Relaxed structures from a DFT study of HI adsorbed on Si-terminated IrSi(011) (axes b < a < c)

They can include metastable forms and reference structures, such as a clean host or a free molecule. Learned potentials proposed many of the starting structures, and made any amorphous part.

A slab (HIIr48Si48), relaxed in rev-vdW-DF2 with the first 48 atoms held:
98
Lattice="13.176 0 0 -5.5698 11.9409 0 0 0 25" pbc="T T F"
Si 6.923 2.416 6
Si -0.296 2.818 6
Si 2.237 5.401 6
Si 8.194 5.803 6
Si -2.449 8.386 6
Si 3.507 8.788 6
Si 6.04 11.371 6
Si -1.179 11.774 6
Ir 0.398 0.6 6.788
Ir 4.62 2.107 6.788
Ir 8.888 3.585 6.788
Ir -0.066 5.092 6.788
Ir 4.201 6.571 6.788
Ir 8.423 8.078 6.788
Ir -0.485 9.556 6.788
Ir 3.737 11.063 6.788
Ir 6.696 0.194 7.05
Ir 10.963 1.672 7.05
Ir 2.009 3.179 7.05
Ir 6.277 4.657 7.05
Ir -2.677 6.164 7.05
Ir 1.59 7.643 7.05
Ir 5.812 9.15 7.05
Ir -3.096 10.628 7.05
Si 2.703 0.961 7.837
Si 8.66 1.364 7.837
Si 11.193 3.947 7.837
Si 3.973 4.349 7.837
Si 6.506 6.932 7.837
Si -0.713 7.334 7.837
Si 1.82 9.917 7.837
Si 7.777 10.319 7.837
Si 12.434 0.724 8.916
Si 5.215 1.126 8.916
Si 7.747 3.709 8.916
Si 0.528 4.111 8.916
Si 3.061 6.694 8.916
Si 9.018 7.096 8.916
Si -1.625 9.68 8.916
Si 4.331 10.082 8.916
Ir 10.131 0.415 9.704
Ir 1.222 1.894 9.704
Ir 5.444 3.401 9.704
Ir 9.712 4.879 9.704
Ir 0.758 6.386 9.704
Ir 5.025 7.864 9.704
Ir -3.929 9.371 9.704
Ir 0.339 10.849 9.704
Ir 7.527 1.505 9.913
Ir -1.375 2.978 9.914
Ir 2.833 4.48 9.898
Ir 7.104 5.962 9.916
Ir -1.846 7.477 9.91
Ir 2.429 8.951 9.912
Ir 6.644 10.463 9.913
Ir -2.258 11.933 9.912
Si 3.522 2.273 10.742
Si -1.166 5.261 10.741
Si 7.322 8.241 10.744
Si 0.136 8.627 10.745
Si 2.633 11.231 10.75
Si 9.508 2.654 10.751
Si 4.785 5.643 10.803
Si -4.55 11.609 10.752
Si 0.13 2.164 11.879
Si 6.165 2.526 11.879
Si 8.613 5.15 11.878
Si 1.503 5.511 11.87
Si 3.938 8.129 11.883
Si -3.207 8.501 11.879
Si -0.749 11.125 11.883
Si 5.278 11.482 11.882
Ir 6.871 0.313 12.603
Ir 11.003 1.877 12.603
Ir 2.191 3.299 12.576
Ir 6.315 4.865 12.622
Ir -2.501 6.278 12.587
Ir 1.63 7.849 12.598
Ir 5.992 9.267 12.591
Ir -3.053 10.837 12.607
Ir 4.219 1.369 12.812
Ir 8.397 2.909 12.818
Ir -0.456 4.355 12.799
Ir 8.038 7.344 12.812
Ir -0.978 8.881 12.812
Ir 3.34 10.324 12.811
Ir 7.515 11.868 12.82
Ir 3.722 5.918 12.952
Si 9.123 0.668 13.418
Si 1.888 1.089 13.425
Si 4.448 3.643 13.414
Si 10.38 4.071 13.413
Si -0.254 6.639 13.399
Si 5.736 7.067 13.426
Si 8.243 9.63 13.411
Si 1.003 10.042 13.42
I 2.591 6.365 15.65
H 3.429 5.487 16.793

A slab (HIIr48Si48), relaxed in rev-vdW-DF2 with the first 48 atoms held:
98
Lattice="13.176 0 0 -5.5698 11.9409 0 0 0 25" pbc="T T F"
Si 6.923 2.416 6
Si -0.296 2.818 6
Si 2.237 5.401 6
Si 8.194 5.803 6
Si -2.449 8.386 6
Si 3.507 8.788 6
Si 6.04 11.371 6
Si -1.179 11.774 6
Ir 0.398 0.6 6.788
Ir 4.62 2.107 6.788
Ir 8.888 3.585 6.788
Ir -0.066 5.092 6.788
Ir 4.201 6.571 6.788
Ir 8.423 8.078 6.788
Ir -0.485 9.556 6.788
Ir 3.737 11.063 6.788
Ir 6.696 0.194 7.05
Ir 10.963 1.672 7.05
Ir 2.009 3.179 7.05
Ir 6.277 4.657 7.05
Ir -2.677 6.164 7.05
Ir 1.59 7.643 7.05
Ir 5.812 9.15 7.05
Ir -3.096 10.628 7.05
Si 2.703 0.961 7.837
Si 8.66 1.364 7.837
Si 11.193 3.947 7.837
Si 3.973 4.349 7.837
Si 6.506 6.932 7.837
Si -0.713 7.334 7.837
Si 1.82 9.917 7.837
Si 7.777 10.319 7.837
Si 12.434 0.724 8.916
Si 5.215 1.126 8.916
Si 7.747 3.709 8.916
Si 0.528 4.111 8.916
Si 3.061 6.694 8.916
Si 9.018 7.096 8.916
Si -1.625 9.68 8.916
Si 4.331 10.082 8.916
Ir 10.131 0.415 9.704
Ir 1.222 1.894 9.704
Ir 5.444 3.401 9.704
Ir 9.712 4.879 9.704
Ir 0.758 6.386 9.704
Ir 5.025 7.864 9.704
Ir -3.929 9.371 9.704
Ir 0.339 10.849 9.704
Ir 7.519 1.499 9.901
Ir 2.837 4.49 9.897
Ir 7.113 5.963 9.914
Ir -1.853 7.474 9.91
Ir 2.429 8.947 9.916
Ir 6.638 10.454 9.904
Ir -2.261 11.929 9.907
Ir -1.381 2.976 9.961
Si 3.508 2.274 10.736
Si 9.48 2.666 10.722
Si -1.175 5.273 10.729
Si 4.82 5.631 10.747
Si 7.32 8.24 10.75
Si 0.137 8.617 10.747
Si 2.631 11.227 10.73
Si -4.557 11.608 10.743
Si 0.164 2.121 11.901
Si 6.146 2.506 11.882
Si 8.607 5.143 11.881
Si 1.471 5.498 11.878
Si 3.928 8.111 11.886
Si -3.225 8.479 11.885
Si -0.781 11.089 11.876
Si 5.277 11.451 11.868
Ir 6.838 0.286 12.561
Ir 2.187 3.291 12.556
Ir 6.312 4.829 12.6
Ir -2.514 6.268 12.589
Ir 1.623 7.824 12.604
Ir 5.981 9.248 12.592
Ir -3.081 10.813 12.565
Ir 11.045 1.797 12.713
Ir 4.186 1.333 12.778
Ir 8.404 2.881 12.809
Ir -0.48 4.326 12.759
Ir 3.708 5.87 12.815
Ir 8.017 7.327 12.817
Ir -0.987 8.851 12.807
Ir 3.317 10.306 12.792
Ir 7.526 11.838 12.798
Si 9.074 0.64 13.372
Si 4.417 3.615 13.419
Si 10.361 4.067 13.402
Si -0.257 6.602 13.41
Si 5.682 7.029 13.413
Si 8.237 9.61 13.435
Si 0.984 10.018 13.412
Si 1.893 1.061 13.598
H 11.429 1.577 14.258
I 1.621 1.3 16.066

A slab (HIIr48Si48), relaxed in rev-vdW-DF2 with the first 48 atoms held:
98
Lattice="13.176 0 0 -5.5698 11.9409 0 0 0 25" pbc="T T F"
Si 6.923 2.416 6
Si -0.296 2.818 6
Si 2.237 5.401 6
Si 8.194 5.803 6
Si -2.449 8.386 6
Si 3.507 8.788 6
Si 6.04 11.371 6
Si -1.179 11.774 6
Ir 0.398 0.6 6.788
Ir 4.62 2.107 6.788
Ir 8.888 3.585 6.788
Ir -0.066 5.092 6.788
Ir 4.201 6.571 6.788
Ir 8.423 8.078 6.788
Ir -0.485 9.556 6.788
Ir 3.737 11.063 6.788
Ir 6.696 0.194 7.05
Ir 10.963 1.672 7.05
Ir 2.009 3.179 7.05
Ir 6.277 4.657 7.05
Ir -2.677 6.164 7.05
Ir 1.59 7.643 7.05
Ir 5.812 9.15 7.05
Ir -3.096 10.628 7.05
Si 2.703 0.961 7.837
Si 8.66 1.364 7.837
Si 11.193 3.947 7.837
Si 3.973 4.349 7.837
Si 6.506 6.932 7.837
Si -0.713 7.334 7.837
Si 1.82 9.917 7.837
Si 7.777 10.319 7.837
Si 12.434 0.724 8.916
Si 5.215 1.126 8.916
Si 7.747 3.709 8.916
Si 0.528 4.111 8.916
Si 3.061 6.694 8.916
Si 9.018 7.096 8.916
Si -1.625 9.68 8.916
Si 4.331 10.082 8.916
Ir 10.131 0.415 9.704
Ir 1.222 1.894 9.704
Ir 5.444 3.401 9.704
Ir 9.712 4.879 9.704
Ir 0.758 6.386 9.704
Ir 5.025 7.864 9.704
Ir -3.929 9.371 9.704
Ir 0.339 10.849 9.704
Ir 7.519 1.495 9.898
Ir -1.386 2.976 9.916
Ir 2.84 4.492 9.91
Ir 7.115 5.965 9.913
Ir -1.845 7.478 9.913
Ir 2.428 8.948 9.913
Ir 6.643 10.46 9.912
Ir -2.259 11.934 9.913
Si 3.521 2.275 10.741
Si -1.168 5.255 10.744
Si 4.823 5.641 10.745
Si 7.319 8.246 10.75
Si 2.638 11.228 10.741
Si 9.47 2.658 10.803
Si 0.137 8.624 10.752
Si -4.552 11.609 10.75
Si 0.123 2.163 11.878
Si 6.189 2.526 11.871
Si 8.623 5.143 11.883
Si 1.479 5.515 11.879
Si 3.937 8.139 11.883
Si -3.212 8.496 11.882
Si -0.754 11.119 11.879
Si 5.281 11.48 11.878
Ir 6.877 0.314 12.577
Ir 11 1.878 12.62
Ir 2.184 3.292 12.585
Ir 6.316 4.863 12.601
Ir -2.498 6.281 12.591
Ir 1.633 7.851 12.606
Ir 5.988 9.268 12.602
Ir -3.057 10.832 12.602
Ir 4.229 1.369 12.799
Ir -0.452 4.358 12.812
Ir 3.708 5.895 12.812
Ir 8.026 7.338 12.811
Ir -0.975 8.883 12.82
Ir 3.334 10.323 12.812
Ir 7.513 11.864 12.817
Ir 8.408 2.932 12.953
Si 9.135 0.656 13.414
Si 1.89 1.084 13.413
Si 4.432 3.653 13.399
Si 10.422 4.08 13.427
Si -0.247 6.644 13.411
Si 5.688 7.056 13.421
Si 8.239 9.623 13.419
Si 1.004 10.043 13.426
I 7.28 3.387 15.649
H 8.12 2.508 16.79

A slab (HIIr48Si48), relaxed in rev-vdW-DF2 with the first 48 atoms held:
98
Lattice="13.176 0 0 -5.5698 11.9409 0 0 0 25" pbc="T T F"
Si 6.923 2.416 6
Si -0.296 2.818 6
Si 2.237 5.401 6
Si 8.194 5.803 6
Si -2.449 8.386 6
Si 3.507 8.788 6
Si 6.04 11.371 6
Si -1.179 11.774 6
Ir 0.398 0.6 6.788
Ir 4.62 2.107 6.788
Ir 8.888 3.585 6.788
Ir -0.066 5.092 6.788
Ir 4.201 6.571 6.788
Ir 8.423 8.078 6.788
Ir -0.485 9.556 6.788
Ir 3.737 11.063 6.788
Ir 6.696 0.194 7.05
Ir 10.963 1.672 7.05
Ir 2.009 3.179 7.05
Ir 6.277 4.657 7.05
Ir -2.677 6.164 7.05
Ir 1.59 7.643 7.05
Ir 5.812 9.15 7.05
Ir -3.096 10.628 7.05
Si 2.703 0.961 7.837
Si 8.66 1.364 7.837
Si 11.193 3.947 7.837
Si 3.973 4.349 7.837
Si 6.506 6.932 7.837
Si -0.713 7.334 7.837
Si 1.82 9.917 7.837
Si 7.777 10.319 7.837
Si 12.434 0.724 8.916
Si 5.215 1.126 8.916
Si 7.747 3.709 8.916
Si 0.528 4.111 8.916
Si 3.061 6.694 8.916
Si 9.018 7.096 8.916
Si -1.625 9.68 8.916
Si 4.331 10.082 8.916
Ir 10.131 0.415 9.704
Ir 1.222 1.894 9.704
Ir 5.444 3.401 9.704
Ir 9.712 4.879 9.704
Ir 0.758 6.386 9.704
Ir 5.025 7.864 9.704
Ir -3.929 9.371 9.704
Ir 0.339 10.849 9.704
Ir 7.529 1.503 9.915
Ir -1.375 2.979 9.915
Ir 2.831 4.482 9.906
Ir 7.109 5.953 9.897
Ir -1.849 7.477 9.911
Ir 2.433 8.961 9.92
Ir 6.647 10.458 9.938
Ir -2.257 11.932 9.915
Si 9.51 2.654 10.749
Si -1.175 5.261 10.745
Si 4.813 5.64 10.734
Si 7.328 8.229 10.717
Si 0.131 8.626 10.741
Si -4.539 11.607 10.747
Si 3.514 2.273 10.754
Si 2.642 11.224 10.756
Si 0.123 2.163 11.886
Si 6.15 2.496 11.883
Si 8.602 5.144 11.876
Si 1.46 5.487 11.883
Si 3.935 8.093 11.875
Si -3.237 8.49 11.891
Si -0.77 11.109 11.888
Si 5.264 11.49 11.859
Ir 6.291 4.847 12.539
Ir 6.876 0.277 12.58
Ir 10.991 1.872 12.612
Ir 2.177 3.281 12.605
Ir -2.528 6.279 12.585
Ir 1.619 7.835 12.571
Ir 5.907 9.267 12.646
Ir -3.074 10.811 12.619
Ir 4.218 1.356 12.814
Ir 8.381 2.901 12.807
Ir -0.484 4.351 12.811
Ir 3.699 5.879 12.776
Ir 7.965 7.325 12.776
Ir -0.99 8.863 12.808
Ir 7.501 11.853 12.789
Ir 3.331 10.323 12.907
Si 9.11 0.68 13.437
Si 1.869 1.067 13.415
Si 4.433 3.649 13.419
Si 10.356 4.069 13.415
Si -0.266 6.631 13.412
Si 8.197 9.6 13.411
Si 0.989 10.015 13.426
Si 5.675 7.004 13.619
H 4.854 9.741 13.921
I 5.517 7.015 16.108

A slab (HIIr48Si48), relaxed in rev-vdW-DF2 with the first 48 atoms held:
98
Lattice="13.176 0 0 -5.5698 11.9409 0 0 0 25" pbc="T T F"
Si 6.923 2.416 6
Si -0.296 2.818 6
Si 2.237 5.401 6
Si 8.194 5.803 6
Si -2.449 8.386 6
Si 3.507 8.788 6
Si 6.04 11.371 6
Si -1.179 11.774 6
Ir 0.398 0.6 6.788
Ir 4.62 2.107 6.788
Ir 8.888 3.585 6.788
Ir -0.066 5.092 6.788
Ir 4.201 6.571 6.788
Ir 8.423 8.078 6.788
Ir -0.485 9.556 6.788
Ir 3.737 11.063 6.788
Ir 6.696 0.194 7.05
Ir 10.963 1.672 7.05
Ir 2.009 3.179 7.05
Ir 6.277 4.657 7.05
Ir -2.677 6.164 7.05
Ir 1.59 7.643 7.05
Ir 5.812 9.15 7.05
Ir -3.096 10.628 7.05
Si 2.703 0.961 7.837
Si 8.66 1.364 7.837
Si 11.193 3.947 7.837
Si 3.973 4.349 7.837
Si 6.506 6.932 7.837
Si -0.713 7.334 7.837
Si 1.82 9.917 7.837
Si 7.777 10.319 7.837
Si 12.434 0.724 8.916
Si 5.215 1.126 8.916
Si 7.747 3.709 8.916
Si 0.528 4.111 8.916
Si 3.061 6.694 8.916
Si 9.018 7.096 8.916
Si -1.625 9.68 8.916
Si 4.331 10.082 8.916
Ir 10.131 0.415 9.704
Ir 1.222 1.894 9.704
Ir 5.444 3.401 9.704
Ir 9.712 4.879 9.704
Ir 0.758 6.386 9.704
Ir 5.025 7.864 9.704
Ir -3.929 9.371 9.704
Ir 0.339 10.849 9.704
Ir 7.528 1.495 9.916
Ir -1.374 2.981 9.913
Ir 2.839 4.49 9.914
Ir 7.115 5.965 9.91
Ir -1.849 7.475 9.912
Ir 2.421 8.938 9.897
Ir 6.644 10.462 9.913
Ir -2.26 11.935 9.913
Si 9.501 2.656 10.744
Si 4.819 5.645 10.741
Si 7.319 8.248 10.746
Si 0.129 8.63 10.742
Si 3.514 2.275 10.751
Si -1.174 5.262 10.752
Si 2.65 11.198 10.804
Si -4.552 11.611 10.75
Si 0.127 2.174 11.882
Si 6.154 2.519 11.878
Si 8.618 5.165 11.879
Si 1.464 5.51 11.879
Si 3.918 8.171 11.87
Si -3.219 8.502 11.883
Si -0.758 11.133 11.878
Si 5.261 11.482 11.883
Ir 6.867 0.316 12.621
Ir 10.993 1.885 12.591
Ir 2.178 3.302 12.603
Ir 6.305 4.865 12.586
Ir -2.506 6.292 12.607
Ir 1.622 7.858 12.576
Ir 5.982 9.273 12.601
Ir -3.063 10.838 12.603
Ir 4.214 1.376 12.818
Ir 8.386 2.926 12.812
Ir -0.469 4.364 12.82
Ir 3.698 5.906 12.799
Ir 8.02 7.346 12.812
Ir -0.984 8.88 12.813
Ir 7.503 11.869 12.811
Ir 3.348 10.353 12.954
Si 9.107 0.723 13.427
Si 1.877 1.087 13.419
Si 4.429 3.665 13.413
Si 10.37 4.078 13.411
Si -0.253 6.649 13.425
Si 5.683 7.054 13.399
Si 8.236 9.632 13.421
Si 0.979 10.049 13.414
I 4.23 9.514 15.65
H 3.075 9.901 16.787

A slab (HIIr48Si48), relaxed in rev-vdW-DF2 with the first 48 atoms held:
98
Lattice="13.176 0 0 -5.5698 11.9409 0 0 0 25" pbc="T T F"
Si 6.923 2.416 6
Si -0.296 2.818 6
Si 2.237 5.401 6
Si 8.194 5.803 6
Si -2.449 8.386 6
Si 3.507 8.788 6
Si 6.04 11.371 6
Si -1.179 11.774 6
Ir 0.398 0.6 6.788
Ir 4.62 2.107 6.788
Ir 8.888 3.585 6.788
Ir -0.066 5.092 6.788
Ir 4.201 6.571 6.788
Ir 8.423 8.078 6.788
Ir -0.485 9.556 6.788
Ir 3.737 11.063 6.788
Ir 6.696 0.194 7.05
Ir 10.963 1.672 7.05
Ir 2.009 3.179 7.05
Ir 6.277 4.657 7.05
Ir -2.677 6.164 7.05
Ir 1.59 7.643 7.05
Ir 5.812 9.15 7.05
Ir -3.096 10.628 7.05
Si 2.703 0.961 7.837
Si 8.66 1.364 7.837
Si 11.193 3.947 7.837
Si 3.973 4.349 7.837
Si 6.506 6.932 7.837
Si -0.713 7.334 7.837
Si 1.82 9.917 7.837
Si 7.777 10.319 7.837
Si 12.434 0.724 8.916
Si 5.215 1.126 8.916
Si 7.747 3.709 8.916
Si 0.528 4.111 8.916
Si 3.061 6.694 8.916
Si 9.018 7.096 8.916
Si -1.625 9.68 8.916
Si 4.331 10.082 8.916
Ir 10.131 0.415 9.704
Ir 1.222 1.894 9.704
Ir 5.444 3.401 9.704
Ir 9.712 4.879 9.704
Ir 0.758 6.386 9.704
Ir 5.025 7.864 9.704
Ir -3.929 9.371 9.704
Ir 0.339 10.849 9.704
Ir 7.523 1.505 9.915
Ir -1.38 2.968 9.905
Ir 2.847 4.5 9.92
Ir 7.111 5.965 9.914
Ir -1.855 7.466 9.896
Ir 2.423 8.952 9.938
Ir 6.642 10.461 9.914
Ir -2.257 11.933 9.91
Si 3.518 2.272 10.741
Si -1.168 5.253 10.734
Si 7.317 8.247 10.748
Si 0.114 8.627 10.715
Si 2.624 11.242 10.746
Si -4.551 11.607 10.744
Si 9.506 2.653 10.754
Si 4.81 5.646 10.755
Si 0.11 2.149 11.883
Si 6.148 2.503 11.888
Si 8.593 5.134 11.883
Si 1.426 5.492 11.874
Si 3.942 8.132 11.859
Si -3.22 8.476 11.875
Si -0.753 11.103 11.891
Si 5.269 11.472 11.885
Ir -2.512 6.255 12.538
Ir 6.852 0.29 12.618
Ir 10.984 1.866 12.604
Ir 2.171 3.286 12.57
Ir 6.275 4.854 12.578
Ir 1.655 7.775 12.644
Ir 5.981 9.258 12.609
Ir -3.057 10.81 12.583
Ir 4.205 1.355 12.808
Ir 8.377 2.902 12.814
Ir -0.481 4.343 12.777
Ir 8.017 7.328 12.806
Ir -0.975 8.821 12.774
Ir 3.326 10.314 12.787
Ir 7.509 11.848 12.81
Ir 3.703 5.889 12.905
Si 9.108 0.651 13.414
Si 1.876 1.069 13.412
Si 4.414 3.636 13.426
Si 10.363 4.066 13.42
Si 5.697 7.049 13.436
Si 8.241 9.611 13.415
Si 0.99 9.992 13.41
Si -0.297 6.611 13.618
H 2.513 7.023 13.923
I -0.22 6.485 16.109
